Relaxed structures from a DFT study of one Cr atom on free-standing monolayer 1H-MoS2 with Nb in place of one Mo

They can include metastable forms and reference structures, such as a clean host or a free molecule. Learned potentials proposed many of the starting structures, and made any amorphous part.

A slab (CrMo26NbS54, net moment 3 μB), relaxed in r2SCAN+rVV10:
82
Lattice="14.2758 8.2421 0 -14.2758 8.2421 0 0 0 17" pbc="T T F"
S -3.176 1.833 6.236
S 3.174 1.832 6.236
S -0.001 1.868 6.237
S -7.931 4.579 6.217
S -4.76 4.578 6.22
S -1.593 4.587 6.225
S 1.59 4.586 6.225
S 4.757 4.577 6.22
S 7.929 4.578 6.218
S -12.659 7.308 6.237
S -9.509 7.327 6.224
S -6.342 7.324 6.214
S -3.173 7.331 6.214
S -0.001 7.327 6.218
S 3.171 7.33 6.214
S 6.34 7.324 6.214
S 9.506 7.327 6.225
S 12.656 7.308 6.237
S -7.933 10.074 6.22
S -4.763 10.073 6.214
S -1.586 10.075 6.22
S 1.584 10.074 6.22
S 4.761 10.072 6.214
S 7.93 10.074 6.22
S -3.177 12.813 6.225
S -0.001 12.819 6.236
S 3.175 12.813 6.224
Nb -0.001 0 7.8
Mo -4.766 2.751 7.784
Mo -1.609 2.773 7.795
Mo 1.606 2.772 7.796
Mo 4.763 2.75 7.784
Mo -9.511 5.491 7.78
Mo -6.344 5.495 7.774
Mo -3.178 5.507 7.776
Mo -0.001 5.502 7.78
Mo 3.175 5.506 7.777
Mo 6.342 5.495 7.774
Mo 9.509 5.491 7.78
Mo -11.071 8.247 7.795
Mo -7.919 8.24 7.776
Mo -4.759 8.242 7.771
Mo -1.588 8.243 7.774
Mo 1.586 8.243 7.774
Mo 4.757 8.242 7.771
Mo 7.917 8.24 7.776
Mo 11.069 8.248 7.795
Mo -6.346 10.988 7.774
Mo -3.181 10.98 7.777
Mo -0.001 10.983 7.784
Mo 3.179 10.98 7.776
Mo 6.344 10.988 7.774
Mo -1.598 13.706 7.796
Mo 1.596 13.705 7.795
S -3.19 1.841 9.345
S 3.187 1.84 9.345
S -7.926 4.576 9.332
S -4.763 4.587 9.334
S -1.599 4.609 9.34
S 1.596 4.609 9.341
S 4.761 4.586 9.334
S 7.924 4.575 9.333
S -9.486 7.321 9.34
S -6.337 7.324 9.331
S -3.176 7.335 9.331
S -0.001 7.333 9.332
S 3.173 7.334 9.331
S 6.335 7.324 9.331
S 9.484 7.321 9.341
S -7.924 10.073 9.334
S -4.765 10.068 9.331
S -1.592 10.067 9.334
S 1.59 10.067 9.334
S 4.763 10.067 9.331
S 7.921 10.073 9.334
S -3.194 12.796 9.341
S -0.001 12.803 9.346
S 3.192 12.796 9.34
S -0.002 1.928 9.393
S -12.607 7.277 9.392
S 12.605 7.279 9.393
Cr 0 0 10.786

A slab (CrMo26NbS54, net moment 3 μB), relaxed in r2SCAN+rVV10:
82
Lattice="14.2758 8.2421 0 -14.2758 8.2421 0 0 0 17" pbc="T T F"
S 3.167 1.836 6.231
S -0.007 1.877 6.247
S -7.926 4.579 6.218
S -4.758 4.58 6.233
S 1.589 4.592 6.234
S 4.754 4.582 6.22
S 7.924 4.575 6.214
S -9.511 7.325 6.216
S -6.345 7.322 6.218
S -3.176 7.327 6.224
S 0.003 7.329 6.226
S 3.174 7.331 6.219
S 6.345 7.326 6.217
S 9.509 7.321 6.225
S 12.65 7.303 6.211
S -7.936 10.071 6.214
S -4.766 10.07 6.212
S -1.589 10.071 6.217
S 1.587 10.076 6.214
S 4.764 10.073 6.212
S 7.936 10.076 6.227
S -3.182 12.81 6.217
S -0.004 12.82 6.221
S 3.181 12.814 6.211
S 1.615 15.549 6.204
S -3.165 1.834 6.271
S -1.589 4.584 6.264
Mo 4.762 2.749 7.777
Mo -4.774 2.756 7.798
Mo -1.593 2.767 7.821
Mo 1.607 2.774 7.801
Mo -9.513 5.491 7.772
Mo -6.348 5.497 7.783
Mo -3.189 5.513 7.796
Mo 0.015 5.515 7.798
Mo 3.178 5.508 7.785
Mo 6.342 5.494 7.773
Mo -11.086 8.24 7.78
Mo -7.928 8.239 7.773
Mo -4.765 8.246 7.775
Mo -1.587 8.246 7.779
Mo 4.761 8.245 7.773
Mo 7.924 8.238 7.78
Mo 11.082 8.219 7.797
Mo 1.591 8.252 7.776
Mo -6.35 10.986 7.77
Mo -3.182 10.982 7.772
Mo 0 10.988 7.772
Mo 3.18 10.987 7.769
Mo 6.343 10.989 7.775
Mo -4.77 13.725 7.776
Mo -1.6 13.714 7.782
Mo 1.598 13.717 7.774
Nb -0.001 16.462 7.792
S -4.774 4.59 9.349
S 4.765 4.581 9.334
S -9.506 7.321 9.332
S -6.349 7.331 9.334
S 3.179 7.341 9.335
S 6.339 7.323 9.333
S 9.49 7.302 9.341
S -3.183 7.353 9.34
S 0.01 7.356 9.34
S -11.081 10.07 9.338
S -7.929 10.071 9.329
S -4.768 10.075 9.33
S -1.589 10.078 9.33
S 1.59 10.082 9.328
S 4.758 10.074 9.33
S 7.909 10.07 9.339
S -6.354 12.812 9.33
S -3.187 12.802 9.334
S 0.003 12.813 9.328
S 3.182 12.809 9.329
S 6.339 12.82 9.334
S 0.059 1.83 9.4
S 1.605 4.603 9.352
S -1.59 4.66 9.379
S 11.045 10.039 9.376
S -1.623 15.527 9.367
S 1.632 15.53 9.357
Cr -1.598 2.76 10.797

A slab (CrMo26NbS54, net moment 3 μB), relaxed in r2SCAN+rVV10:
82
Lattice="14.2758 8.2421 0 -14.2758 8.2421 0 0 0 17" pbc="T T F"
S 3.174 1.832 6.225
S -0.002 1.852 6.221
S -7.935 4.581 6.213
S -4.76 4.579 6.208
S -1.589 4.58 6.214
S 1.586 4.579 6.214
S 4.757 4.579 6.208
S 7.931 4.581 6.213
S -12.657 7.306 6.248
S -9.504 7.327 6.219
S -6.338 7.326 6.205
S -3.171 7.327 6.206
S -0.001 7.324 6.211
S 3.168 7.327 6.206
S 6.335 7.326 6.206
S 9.501 7.327 6.219
S 12.654 7.307 6.248
S -7.927 10.075 6.21
S -4.755 10.076 6.212
S -1.586 10.073 6.222
S 1.583 10.073 6.221
S 4.752 10.076 6.212
S 7.924 10.075 6.21
S 11.098 10.074 6.225
S -3.17 12.821 6.237
S 3.167 12.821 6.237
S -0.001 12.822 6.27
Nb -0.001 0.009 7.818
Mo -4.768 2.753 7.769
Mo -1.599 2.764 7.784
Mo 1.596 2.764 7.784
Mo 4.765 2.753 7.769
Mo -9.508 5.493 7.781
Mo -6.342 5.496 7.765
Mo -3.175 5.5 7.766
Mo -0.002 5.497 7.77
Mo 3.172 5.5 7.766
Mo 6.339 5.496 7.765
Mo 9.505 5.493 7.781
Mo -7.914 8.241 7.768
Mo -4.755 8.241 7.765
Mo -1.589 8.236 7.77
Mo 1.586 8.236 7.77
Mo 4.752 8.241 7.765
Mo 7.911 8.241 7.768
Mo -11.059 8.254 7.789
Mo 11.056 8.254 7.789
Mo -6.344 10.989 7.768
Mo -3.179 10.982 7.782
Mo -0.002 10.961 7.789
Mo 3.176 10.982 7.782
Mo 6.341 10.99 7.768
Mo -1.61 13.716 7.816
Mo 1.607 13.716 7.816
S -3.194 1.853 9.333
S 3.191 1.853 9.333
S -7.92 4.576 9.328
S -4.762 4.585 9.323
S -1.594 4.596 9.33
S 1.591 4.596 9.33
S 4.758 4.585 9.323
S 7.916 4.576 9.327
S -9.476 7.328 9.336
S -6.333 7.324 9.323
S -3.176 7.324 9.324
S -0.002 7.322 9.326
S 3.173 7.324 9.324
S 6.33 7.324 9.323
S 9.472 7.328 9.336
S -1.598 10.049 9.336
S 1.595 10.049 9.336
S -7.924 10.075 9.324
S -4.767 10.065 9.328
S 4.764 10.065 9.328
S 7.921 10.075 9.324
S -0.002 1.893 9.373
S -12.597 7.331 9.397
S 12.594 7.331 9.397
S -3.205 12.8 9.352
S -0.002 12.766 9.375
S 3.202 12.8 9.351
Cr -0.003 14.681 10.794

A slab (CrMo26NbS54, net moment 3 μB), relaxed in r2SCAN+rVV10:
82
Lattice="14.2758 8.2421 0 -14.2758 8.2421 0 0 0 17" pbc="T T F"
S -1.601 4.634 6.131
S 9.462 7.31 6.131
S -3.168 1.828 6.236
S 3.168 1.836 6.205
S 0.028 1.858 6.156
S -7.915 4.569 6.222
S 1.605 4.576 6.178
S 4.761 4.572 6.183
S -12.658 7.307 6.186
S -9.508 7.316 6.208
S -6.339 7.296 6.207
S -3.18 7.322 6.189
S 0.011 7.35 6.169
S 3.185 7.337 6.184
S 6.345 7.334 6.189
S -7.936 10.054 6.193
S -4.762 10.057 6.184
S -1.58 10.075 6.183
S 1.6 10.087 6.193
S 4.787 10.083 6.207
S -6.36 12.798 6.169
S -3.161 12.805 6.178
S -0.006 12.822 6.205
S 3.185 12.818 6.208
S -1.596 15.53 6.157
S -4.754 4.503 6.254
S 7.998 10.106 6.254
Mo -1.535 2.806 7.676
Mo 0.01 5.513 7.713
Mo 3.181 5.503 7.738
Mo 6.345 5.489 7.734
Mo -1.581 8.244 7.734
Mo 1.594 8.25 7.739
Mo 11.078 8.167 7.677
Mo -6.348 10.978 7.739
Mo -3.176 10.977 7.738
Mo -4.77 13.718 7.713
Mo 1.587 2.771 7.756
Mo -9.508 5.489 7.771
Mo -6.335 5.479 7.782
Mo -3.166 5.494 7.751
Nb -14.274 8.24 7.761
Mo -11.09 8.244 7.763
Mo -7.922 8.23 7.759
Mo -4.756 8.234 7.75
Mo 4.766 8.243 7.75
Mo 7.934 8.236 7.751
Mo -9.514 10.988 7.75
Mo 0.002 10.987 7.75
Mo 3.187 10.987 7.759
Mo 6.363 10.988 7.782
Mo -1.607 13.724 7.756
Mo 1.591 13.724 7.763
Mo -4.689 2.707 7.861
S 3.174 1.842 9.306
S -7.925 4.575 9.339
S -4.727 4.591 9.338
S -1.568 4.596 9.268
S 1.59 4.611 9.29
S 4.764 4.583 9.297
S -12.658 7.308 9.338
S -9.507 7.327 9.321
S -6.333 7.325 9.321
S -3.162 7.331 9.301
S 0.006 7.329 9.287
S 3.175 7.33 9.298
S 6.345 7.314 9.301
S 9.511 7.301 9.268
S 7.935 10.039 9.338
S -7.926 10.071 9.305
S -4.761 10.068 9.298
S -1.588 10.066 9.297
S 1.59 10.07 9.305
S 4.765 10.063 9.321
S -6.344 12.813 9.287
S -3.199 12.801 9.29
S -0.008 12.813 9.306
S 3.176 12.811 9.321
S -0.033 1.865 9.402
S 12.643 7.337 9.402
Cr -2.305 1.33 9.574
S -3.627 2.093 10.869

A slab (CrMo26NbS54, net moment 3 μB), relaxed in r2SCAN+rVV10:
82
Lattice="14.2758 8.2421 0 -14.2758 8.2421 0 0 0 17" pbc="T T F"
S -1.587 4.812 6.844
S -12.455 7.191 6.819
S 9.314 7.21 6.845
S -7.897 4.559 6.941
S -4.75 4.593 6.943
S 1.574 4.59 6.946
S 4.724 4.562 6.942
S -9.431 7.294 6.934
S -6.317 7.327 6.936
S 3.145 7.328 6.936
S 6.269 7.297 6.935
S -3.186 7.405 6.935
S 0.01 7.405 6.935
S 4.771 10.049 6.936
S -11.101 10.055 6.949
S -7.945 10.053 6.938
S -4.774 10.096 6.937
S -1.589 10.111 6.942
S 1.597 10.095 6.938
S 7.923 10.058 6.943
S -6.408 12.772 6.936
S -3.189 12.826 6.946
S 0.017 12.827 6.949
S 3.243 12.762 6.934
S -3.154 1.82 7.005
S -0.04 1.832 6.984
S 12.669 7.36 6.984
Cr -1.614 0.932 8.5
Mo -4.791 2.765 8.499
Mo 1.605 2.763 8.5
Mo -1.607 3.204 8.498
Mo -9.468 5.466 8.499
Mo -6.322 5.5 8.499
Mo 3.148 5.502 8.499
Mo 6.298 5.469 8.499
Mo -3.182 5.592 8.499
Mo 0.003 5.593 8.499
Nb -13.888 8.017 8.501
Mo 10.698 8.031 8.499
Mo -10.995 8.199 8.5
Mo -7.89 8.225 8.499
Mo 4.723 8.226 8.499
Mo 7.841 8.201 8.499
Mo -4.763 8.281 8.499
Mo -1.588 8.294 8.499
Mo 1.589 8.28 8.499
Mo -9.528 10.971 8.499
Mo -6.377 10.968 8.499
Mo -3.191 11.006 8.499
Mo 0.01 11.007 8.499
Mo 3.207 10.962 8.499
Mo 6.351 10.967 8.499
Mo -4.843 13.685 8.499
Mo -1.59 13.712 8.5
Mo 1.677 13.663 8.5
S -3.154 1.82 9.995
S -0.039 1.831 10.016
S 12.67 7.36 10.016
S -11.1 10.055 10.05
S 0.017 12.827 10.05
S -7.897 4.559 10.057
S -4.75 4.593 10.054
S 1.574 4.59 10.053
S 4.724 4.562 10.056
S -9.431 7.294 10.065
S -6.317 7.327 10.062
S 3.145 7.328 10.062
S 6.269 7.297 10.063
S -3.185 7.405 10.063
S 0.01 7.405 10.062
S 4.771 10.048 10.062
S -7.945 10.053 10.06
S -4.774 10.095 10.062
S -1.589 10.111 10.056
S 1.597 10.095 10.06
S 7.923 10.058 10.055
S -6.408 12.772 10.063
S -3.189 12.825 10.053
S 3.243 12.762 10.065
S -1.588 4.812 10.153
S -12.454 7.19 10.181
S 9.314 7.21 10.153

A slab (CrMo26NbS54, net moment 3 μB), relaxed in r2SCAN+rVV10:
82
Lattice="14.2758 8.2421 0 -14.2758 8.2421 0 0 0 17" pbc="T T F"
S -3.629 2.095 6.132
Cr -2.304 1.33 7.423
S -0.034 1.866 7.597
S 12.643 7.337 7.597
S 3.173 1.842 7.694
S -7.927 4.576 7.661
S -4.729 4.594 7.661
S -1.569 4.597 7.731
S 1.589 4.612 7.71
S 4.762 4.584 7.703
S -12.659 7.308 7.663
S -9.508 7.328 7.68
S -6.335 7.327 7.68
S -3.163 7.333 7.699
S 0.005 7.33 7.714
S 3.174 7.331 7.702
S 6.343 7.314 7.699
S 9.51 7.301 7.731
S 7.932 10.04 7.661
S -7.928 10.072 7.696
S -4.762 10.069 7.702
S -1.589 10.067 7.703
S 1.589 10.071 7.696
S 4.762 10.064 7.68
S -6.346 12.814 7.714
S -3.2 12.801 7.71
S -0.009 12.814 7.694
S 3.175 12.812 7.68
Mo -4.692 2.708 9.137
Nb 0 -0.001 9.24
Mo 1.586 2.771 9.245
Mo -9.509 5.489 9.229
Mo -6.336 5.48 9.218
Mo -3.167 5.495 9.248
Mo -11.091 8.245 9.238
Mo -7.924 8.231 9.242
Mo 4.765 8.244 9.25
Mo 7.933 8.237 9.248
Mo 3.186 10.988 9.242
Mo 6.361 10.988 9.218
Mo -1.607 13.724 9.245
Mo 1.589 13.724 9.238
Mo 4.76 2.747 9.251
Mo -1.535 2.807 9.322
Mo 0.008 5.514 9.287
Mo 3.18 5.504 9.263
Mo 6.344 5.489 9.266
Mo -4.758 8.235 9.25
Mo -1.583 8.245 9.266
Mo 11.077 8.167 9.322
Mo 1.593 8.25 9.262
Mo -6.349 10.979 9.262
Mo -3.177 10.978 9.263
Mo 0.001 10.987 9.251
Mo -4.772 13.719 9.287
S -4.755 4.504 10.744
S 7.998 10.107 10.744
S -3.17 1.829 10.761
S 3.166 1.836 10.796
S 0.026 1.86 10.844
S -7.915 4.569 10.778
S 1.603 4.577 10.823
S 4.759 4.573 10.818
S -12.659 7.308 10.815
S -9.509 7.316 10.793
S -6.34 7.297 10.793
S -3.181 7.322 10.811
S 3.183 7.338 10.817
S 6.344 7.335 10.811
S 0.01 7.35 10.831
S -7.937 10.055 10.808
S -4.763 10.058 10.817
S -1.581 10.075 10.818
S 1.599 10.087 10.808
S 4.786 10.084 10.793
S -6.361 12.8 10.831
S -3.163 12.806 10.823
S -0.008 12.823 10.796
S 3.184 12.818 10.793
S -1.598 15.531 10.844
S -1.603 4.634 10.868
S 9.46 7.312 10.868

A slab (CrMo26NbS54, net moment 5 μB), relaxed in r2SCAN+rVV10:
82
Lattice="14.2758 8.2421 0 -14.2758 8.2421 0 0 0 17" pbc="T T F"
S -3.167 1.83 6.23
S 0.009 1.873 6.203
S -7.918 4.581 6.212
S -4.747 4.581 6.213
S -1.581 4.59 6.215
S 1.595 4.595 6.211
S 4.762 4.585 6.212
S 7.934 4.586 6.223
S -12.643 7.311 6.21
S -9.496 7.33 6.216
S -6.331 7.328 6.211
S -3.161 7.333 6.216
S 0.004 7.337 6.217
S 3.176 7.338 6.211
S 6.346 7.332 6.217
S 9.511 7.329 6.232
S -11.094 10.077 6.221
S -7.921 10.079 6.215
S -4.751 10.076 6.222
S -1.58 10.08 6.231
S 1.588 10.083 6.225
S 4.765 10.08 6.215
S 7.937 10.074 6.219
S 3.188 12.823 6.223
S -1.615 15.545 6.246
S -3.169 12.823 6.261
S 0.001 12.834 6.269
Nb 0.026 0.016 7.791
Mo -4.756 2.755 7.775
Mo -1.587 2.769 7.779
Mo 1.604 2.774 7.773
Mo 4.767 2.754 7.771
Mo -9.494 5.497 7.774
Mo -6.332 5.497 7.769
Mo -3.165 5.504 7.771
Mo 0.007 5.506 7.771
Mo 3.178 5.509 7.768
Mo 6.34 5.501 7.774
Mo 9.499 5.504 7.795
Mo -11.07 8.248 7.781
Mo -7.912 8.244 7.771
Mo -4.752 8.241 7.773
Mo -1.58 8.244 7.782
Mo 1.594 8.247 7.774
Mo 4.761 8.249 7.771
Mo 7.923 8.246 7.783
Mo 11.076 8.253 7.799
Mo -6.341 10.992 7.777
Mo -3.173 10.972 7.794
Mo 0.007 10.978 7.796
Mo 3.186 10.992 7.778
Mo 6.353 10.994 7.772
Mo -1.593 13.728 7.82
Mo 1.624 13.736 7.796
S 3.185 1.844 9.328
S -3.175 1.858 9.337
S -7.912 4.581 9.329
S -4.751 4.587 9.328
S -1.581 4.597 9.331
S 1.598 4.6 9.329
S 4.756 4.585 9.327
S 7.908 4.579 9.338
S -9.486 7.33 9.333
S -6.334 7.323 9.328
S -3.168 7.326 9.333
S 0.01 7.329 9.332
S 3.179 7.333 9.328
S 6.335 7.33 9.333
S -7.926 10.076 9.329
S -4.769 10.057 9.338
S -1.582 10.062 9.347
S 1.607 10.064 9.338
S 4.77 10.076 9.331
S 7.932 10.083 9.332
S 3.214 12.816 9.339
S 0.016 1.896 9.356
S -12.629 7.321 9.366
S 9.493 7.336 9.35
S 12.668 7.384 9.398
S -3.234 12.783 9.377
S 0.066 12.794 9.374
Cr -1.584 13.727 10.797

A slab (CrMo26NbS54, net moment 3 μB), relaxed in r2SCAN+rVV10:
82
Lattice="14.2758 8.2421 0 -14.2758 8.2421 0 0 0 17" pbc="T T F"
S -0.013 2.102 6.819
S -3.387 12.703 6.846
S 3.361 12.703 6.846
S -3.171 1.843 6.95
S 3.145 1.843 6.95
S -7.87 4.548 6.937
S 7.844 4.548 6.937
S -4.747 4.577 6.939
S 4.721 4.577 6.939
S -1.615 4.669 6.935
S 1.589 4.669 6.935
S -9.526 7.309 6.947
S -6.369 7.302 6.938
S -3.2 7.349 6.937
S 3.174 7.349 6.937
S 6.344 7.302 6.938
S 9.5 7.309 6.947
S -0.013 7.365 6.943
S -4.834 10.022 6.937
S 4.808 10.022 6.937
S -7.975 10.052 6.943
S -1.616 10.074 6.945
S 1.59 10.074 6.945
S 7.949 10.052 6.943
S -0.013 12.843 7.006
S -1.579 15.534 6.984
S 1.553 15.534 6.984
Nb -0.013 0.447 8.5
Mo -4.751 2.747 8.5
Mo 4.725 2.747 8.5
Mo -1.617 2.862 8.5
Mo 1.591 2.862 8.5
Mo 9.417 5.447 8.5
Mo -6.323 5.477 8.5
Mo -3.191 5.538 8.5
Mo 3.165 5.538 8.5
Mo 6.297 5.477 8.5
Mo -0.013 5.551 8.5
Mo -7.949 8.217 8.5
Mo -4.803 8.219 8.5
Mo 4.777 8.219 8.5
Mo 7.923 8.217 8.5
Mo -11.094 8.251 8.5
Mo -1.615 8.259 8.5
Mo 1.589 8.259 8.5
Mo 11.068 8.25 8.5
Mo -3.265 10.932 8.5
Mo 3.239 10.932 8.5
Mo -6.403 10.962 8.5
Mo -0.013 10.952 8.5
Mo 6.376 10.962 8.5
Mo -1.985 13.492 8.5
Mo 1.959 13.491 8.5
Mo 4.833 13.69 8.5
Cr -0.013 14.62 8.5
S -0.013 12.843 9.995
S -1.579 15.534 10.016
S 1.553 15.534 10.016
S -3.171 1.843 10.051
S 3.145 1.843 10.05
S -7.87 4.548 10.064
S 7.844 4.548 10.064
S -4.747 4.577 10.061
S 4.721 4.577 10.061
S -1.615 4.668 10.066
S 1.589 4.668 10.066
S -9.527 7.309 10.053
S -6.37 7.302 10.063
S -3.2 7.349 10.064
S 3.174 7.349 10.064
S 6.344 7.302 10.063
S 9.5 7.309 10.054
S -0.013 7.365 10.058
S -4.834 10.022 10.064
S 4.808 10.022 10.064
S -7.975 10.052 10.058
S -1.616 10.074 10.056
S 1.59 10.074 10.056
S 7.949 10.052 10.058
S -0.013 2.101 10.181
S -3.387 12.703 10.154
S 3.361 12.703 10.154

A slab (CrMo26NbS54, net moment 3 μB), relaxed in r2SCAN+rVV10:
82
Lattice="14.2758 8.2421 0 -14.2758 8.2421 0 0 0 17" pbc="T T F"
S 12.651 7.645 6.765
S -3.517 12.642 6.784
S 0.326 12.654 6.8
S 3.173 1.84 7.016
S -3.2 1.902 7.016
S 0.02 1.936 6.992
S -7.897 4.569 7.021
S -4.754 4.598 7.022
S -1.588 4.614 7.015
S 1.588 4.61 7.02
S 4.727 4.575 7.02
S 7.831 4.564 7.007
S -12.626 7.316 6.988
S -9.49 7.322 7.012
S -6.352 7.309 7.018
S -3.173 7.327 7.014
S 0.004 7.33 7.017
S 3.183 7.321 7.022
S 6.327 7.326 7.016
S 9.479 7.337 7.009
S -4.819 10.01 7.005
S 1.64 10.02 7.014
S -7.958 10.059 7.012
S -1.586 10.067 7.012
S 4.787 10.059 7.017
S 7.929 10.08 7.018
S 3.28 12.796 7.006
Mo -1.603 13.702 7.416
Nb 0.005 0.047 8.537
Mo 9.439 5.471 8.536
Mo 11.078 8.291 8.54
Mo -3.236 10.958 8.533
Mo 0.053 10.969 8.541
Mo 1.683 13.703 8.538
Mo 4.747 2.744 8.578
Mo -4.771 2.773 8.578
Mo -1.594 2.797 8.569
Mo 1.603 2.787 8.574
Mo -9.467 5.49 8.576
Mo -6.334 5.493 8.585
Mo -3.169 5.512 8.58
Mo -0.003 5.513 8.581
Mo 3.166 5.504 8.585
Mo 6.3 5.494 8.576
Mo -11.074 8.244 8.564
Mo -7.928 8.235 8.578
Mo -4.774 8.218 8.573
Mo -1.586 8.248 8.566
Mo 1.602 8.225 8.579
Mo 4.763 8.24 8.583
Mo 7.914 8.243 8.569
Mo -6.386 10.97 8.565
Mo 3.216 10.97 8.572
Mo 6.358 10.983 8.583
Cr -1.613 13.703 9.513
S 3.168 1.828 10.13
S -3.187 1.863 10.113
S 0.013 1.897 10.132
S -7.906 4.57 10.145
S -4.75 4.592 10.143
S -1.588 4.603 10.141
S 1.583 4.601 10.143
S 4.737 4.572 10.142
S 7.872 4.572 10.114
S -9.503 7.326 10.135
S -6.348 7.319 10.142
S -3.167 7.339 10.134
S -0.005 7.34 10.136
S 3.179 7.327 10.146
S 6.34 7.324 10.138
S 9.507 7.319 10.089
S -4.791 10.04 10.112
S -7.947 10.065 10.136
S -1.59 10.097 10.082
S 1.611 10.051 10.118
S 4.777 10.065 10.144
S 7.936 10.068 10.137
S 3.24 12.809 10.121
S 1.624 15.545 10.104
S 12.661 7.523 10.235
S -3.41 12.695 10.209
S 0.216 12.725 10.206

A slab (CrMo26NbS54, net moment 3 μB), relaxed in r2SCAN+rVV10:
82
Lattice="14.2758 8.2421 0 -14.2758 8.2421 0 0 0 17" pbc="T T F"
S -0.005 1.922 6.055
S -1.6 4.595 6.141
S 1.601 4.613 6.133
S 0.007 7.335 6.148
S -11.09 10.066 6.149
S -4.776 10.058 6.142
S -1.576 10.068 6.144
S -3.224 12.803 6.099
S 0.033 12.792 6.14
S -1.627 15.529 6.113
S 1.647 15.527 6.115
S -4.763 4.561 6.171
S 4.769 4.585 6.157
S 7.928 4.587 6.16
S -9.518 7.331 6.177
S -6.351 7.313 6.166
S -3.178 7.324 6.15
S 3.186 7.341 6.162
S 6.36 7.335 6.175
S 9.557 7.355 6.194
S 11.094 10.018 6.183
S -7.93 10.066 6.158
S 1.582 10.074 6.171
S 4.765 10.077 6.181
S 7.935 10.068 6.185
S 3.183 12.811 6.178
S 6.343 12.817 6.182
Nb 0.012 0.042 7.59
Mo -1.589 13.67 7.634
Mo 4.763 2.749 7.711
Mo -1.595 2.757 7.688
Mo 1.599 2.777 7.674
Mo -9.52 5.496 7.738
Mo -6.342 5.489 7.73
Mo -3.174 5.497 7.711
Mo 0.002 5.502 7.696
Mo 3.178 5.506 7.708
Mo 6.349 5.497 7.722
Mo -7.927 8.24 7.726
Mo -4.762 8.238 7.711
Mo -1.587 8.239 7.704
Mo 1.588 8.241 7.718
Mo 4.766 8.244 7.731
Mo 7.942 8.242 7.741
Mo -11.109 8.253 7.722
Mo -6.345 10.988 7.709
Mo -3.182 10.977 7.682
Mo -0.014 10.984 7.72
Mo 3.171 10.987 7.735
Mo 6.348 10.988 7.741
Mo 9.523 10.975 7.735
Mo -4.751 13.738 7.711
Mo 1.592 13.717 7.727
Mo 11.165 8.213 7.764
S 0.003 1.861 9.225
S -3.162 12.812 9.229
S -3.132 1.824 9.275
S 3.161 1.856 9.255
S -7.927 4.582 9.293
S -4.746 4.576 9.281
S -1.583 4.581 9.254
S 1.587 4.585 9.251
S 4.758 4.58 9.268
S -9.52 7.339 9.283
S -6.338 7.326 9.28
S -3.171 7.326 9.265
S -0.004 7.32 9.263
S 3.173 7.324 9.277
S 6.351 7.319 9.289
S 9.545 7.309 9.284
S -7.928 10.08 9.272
S -4.756 10.075 9.26
S -1.608 10.062 9.257
S 1.575 10.064 9.278
S 4.758 10.07 9.293
S 7.939 10.071 9.299
S -6.338 12.819 9.269
S 0.005 12.829 9.338
S 3.174 12.814 9.292
S 1.562 15.539 9.348
Cr -0.725 15.041 9.568
S 12.288 7.5 10.945

A slab (CrMo26NbS54, net moment 3 μB), relaxed in r2SCAN+rVV10:
82
Lattice="14.2758 8.2421 0 -14.2758 8.2421 0 0 0 17" pbc="T T F"
S 3.166 1.839 6.225
S -0.008 1.875 6.248
S -7.941 4.584 6.211
S -4.769 4.582 6.222
S -1.597 4.58 6.237
S 1.586 4.595 6.219
S 4.754 4.587 6.21
S 7.925 4.584 6.213
S -12.68 7.32 6.222
S -9.524 7.331 6.214
S -6.354 7.327 6.206
S -3.181 7.325 6.212
S -0.008 7.328 6.213
S 3.168 7.338 6.205
S 6.341 7.333 6.212
S 9.511 7.334 6.237
S 12.647 7.31 6.248
S -7.939 10.077 6.208
S -4.771 10.07 6.205
S -1.596 10.073 6.21
S 1.579 10.078 6.208
S 4.752 10.08 6.206
S 7.923 10.08 6.222
S -3.187 12.812 6.219
S -0.01 12.822 6.225
S 3.164 12.824 6.214
S -3.18 1.835 6.27
Nb -0.001 0 7.818
Mo -4.791 2.765 7.789
Mo -1.601 2.781 7.816
Mo 1.612 2.785 7.789
Mo 4.76 2.756 7.769
Mo -9.523 5.498 7.77
Mo -6.357 5.503 7.77
Mo -3.184 5.507 7.782
Mo -0.004 5.509 7.781
Mo 3.173 5.515 7.768
Mo 6.337 5.5 7.768
Mo 9.502 5.49 7.781
Mo -11.092 8.248 7.784
Mo -7.934 8.245 7.766
Mo -4.77 8.243 7.765
Mo -1.595 8.245 7.768
Mo 1.581 8.249 7.764
Mo 7.914 8.245 7.782
Mo 11.066 8.238 7.816
Mo 4.752 8.251 7.765
Mo -6.354 10.989 7.764
Mo -3.19 10.978 7.768
Mo -0.007 10.984 7.769
Mo 3.168 10.99 7.766
Mo 6.331 10.995 7.77
Mo -1.607 13.695 7.789
Mo 1.587 13.723 7.784
S 3.193 1.842 9.333
S -7.942 4.585 9.326
S -4.782 4.604 9.336
S 1.601 4.62 9.336
S 4.756 4.589 9.324
S 7.914 4.573 9.327
S -9.508 7.327 9.33
S -6.354 7.333 9.324
S -3.184 7.341 9.328
S -0.004 7.343 9.327
S 3.169 7.343 9.323
S 6.326 7.328 9.328
S -7.933 10.076 9.323
S -4.775 10.067 9.323
S -1.597 10.07 9.324
S 1.582 10.074 9.323
S 4.747 10.077 9.324
S 7.897 10.081 9.336
S -3.201 12.787 9.336
S 0.001 12.797 9.333
S 3.176 12.811 9.33
S -3.228 1.863 9.376
S 0.044 1.915 9.397
S -1.597 4.62 9.351
S -12.645 7.3 9.373
S 9.475 7.314 9.351
S -1.637 15.488 9.397
Cr -1.569 0.905 10.795
